Relaxed structures: P4/nmm BaHCl(001) on P42/mnm TiO2(100)

2 cells of BaHCl(001) on 3 of TiO2(100), with [100] along [010]; the film is strained by +5.0% and +1.5% in the plane and −3.7% along its normal. The learned potential PET-MAD placed the film on the substrate, for up to three pairs of terminations. DFT then relaxed up to 6 Å on each side of the interface, with the rest of the substrate held and the rest of the film rigid, and the same atoms of each slab alone.

The interface (12 Ba, 12 Cl, 12 H, 48 O and 24 Ti atoms), relaxed in r2SCAN+rVV10:
108
Lattice="0 4.5875 0 -8.8722 0 0 0 0 51.84" pbc="T T F"
O -5.917 1.715 6.796
O -2.959 1.715 6.796
O -0.002 1.715 6.796
Ti -7.397 2.211 7.771
Ti -4.44 2.211 7.771
Ti -1.482 2.211 7.771
O -8.87 3.413 8.553
O -5.912 3.413 8.553
O -2.955 3.413 8.553
O -7.392 1.005 9.139
O -4.435 1.005 9.139
O -1.478 1.005 9.139
Ti -5.925 4.555 10.013
Ti -2.967 4.555 10.013
Ti -0.01 4.555 10.013
O -7.394 3.74 10.908
O -4.437 3.74 10.908
O -1.479 3.74 10.908
O -5.914 1.45 11.421
O -2.957 1.45 11.421
O 0.001 1.45 11.421
Ti -7.394 2.294 12.326
Ti -4.436 2.294 12.326
Ti -1.479 2.294 12.326
O -5.915 3.192 13.224
O -2.957 3.192 13.224
O 0 3.192 13.224
O -7.394 0.898 13.722
O -4.436 0.898 13.722
O -1.479 0.898 13.722
Ti -5.915 0 14.62
Ti -2.957 0 14.62
Ti 0 0 14.62
O -7.394 3.689 15.518
O -4.436 3.689 15.518
O -1.479 3.689 15.518
O -5.915 1.396 16.016
O -2.957 1.396 16.016
O 0 1.396 16.016
Ti -7.394 2.294 16.914
Ti -4.436 2.294 16.914
Ti -1.479 2.294 16.914
O -5.915 3.192 17.811
O -2.957 3.192 17.811
O 0 3.192 17.811
O -7.394 0.898 18.309
O -4.436 0.898 18.309
O -1.479 0.898 18.309
Ti -5.915 0 19.207
Ti -2.957 0 19.207
Ti 0 0 19.207
O -7.4 3.712 20.09
O -4.429 3.712 20.09
O -1.478 3.737 20.109
O -5.914 1.396 20.633
O -2.934 1.439 20.649
O -0.023 1.438 20.648
Ti -7.427 2.26 21.474
Ti -4.4 2.261 21.477
Ti -1.479 2.318 21.64
O -5.914 3.298 22.263
O -8.86 3.328 22.413
O -2.968 3.328 22.414
O -7.405 1.107 22.973
O -4.423 1.107 22.974
O -1.478 1.105 23.044
Ti -5.914 4.522 23.563
Ti -8.83 4.541 23.869
Ti -2.998 4.543 23.873
O -7.288 3.857 24.632
O -4.54 3.857 24.633
O -1.477 3.888 24.73
Cl -8.429 1.392 26.199
Cl -3.385 1.391 26.189
Ba -5.912 3.582 27.089
Ba -1.472 3.651 27.401
H -5.908 1.317 28.522
H -8.052 3.631 28.68
H -3.767 3.63 28.677
H -1.474 1.355 28.804
Ba -8.096 1.34 30.101
Ba -3.722 1.34 30.102
Cl -5.909 3.638 31.05
Cl -1.473 3.638 31.05
Cl -8.127 1.344 33.255
Cl -3.691 1.344 33.255
Ba -5.91 3.638 34.192
Ba -1.473 3.638 34.192
H -5.91 1.345 35.612
H -1.474 1.345 35.612
H -8.126 3.637 35.617
H -3.69 3.637 35.617
Ba -8.127 1.344 37.037
Ba -3.691 1.344 37.037
Cl -5.909 3.638 37.974
Cl -1.473 3.638 37.974
Cl -8.127 1.344 40.179
Cl -3.691 1.344 40.179
Ba -5.918 3.639 41.112
Ba -1.481 3.639 41.112
H -5.918 1.343 42.513
H -1.482 1.343 42.513
H -8.134 3.636 42.514
H -3.698 3.636 42.514
Ba -8.133 1.347 43.929
Ba -3.697 1.347 43.929
Cl -5.917 3.643 44.889
Cl -1.481 3.643 44.889

The strained slab of P4/nmm BaHCl(001) alone (12 Ba, 12 Cl and 12 H atoms), relaxed in r2SCAN+rVV10:
36
Lattice="0 4.5875 0 -8.8722 0 0 0 0 32" pbc="T T F"
Cl -8.12 1.466 6.74
Cl -3.691 1.463 6.737
Ba -5.902 3.754 7.693
Ba -1.467 3.752 7.693
H -5.904 1.455 9.101
H -1.468 1.454 9.096
H -8.126 3.752 9.1
H -3.686 3.751 9.1
Ba -8.121 1.461 10.491
Ba -3.685 1.461 10.493
Cl -5.905 3.751 11.425
Cl -1.469 3.751 11.425
Cl -8.123 1.457 13.63
Cl -3.687 1.457 13.63
Ba -5.905 3.75 14.567
Ba -1.469 3.75 14.567
H -5.906 1.457 15.987
H -1.47 1.457 15.987
H -8.122 3.75 15.992
H -3.686 3.75 15.992
Ba -8.123 1.456 17.412
Ba -3.687 1.456 17.412
Cl -5.905 3.751 18.349
Cl -1.469 3.751 18.349
Cl -8.123 1.457 20.554
Cl -3.687 1.457 20.554
Ba -5.913 3.752 21.486
Ba -1.477 3.752 21.486
H -5.914 1.455 22.887
H -1.478 1.455 22.887
H -8.13 3.748 22.889
H -3.694 3.748 22.889
Ba -8.129 1.46 24.303
Ba -3.693 1.46 24.303
Cl -5.913 3.756 25.264
Cl -1.477 3.756 25.264
